Relaxed crystal structures

CaZrO3 (Pm-3m), no spin, relaxed in r2SCAN:
{"group": "Pm-3m", "cell": {"a": 4.112}, "sites": [["Ca", "1a", 0, 0, 0], ["Zr", "1b", 0.5, 0.5, 0.5], ["O", "3c", 0, 0.5, 0.5]]}
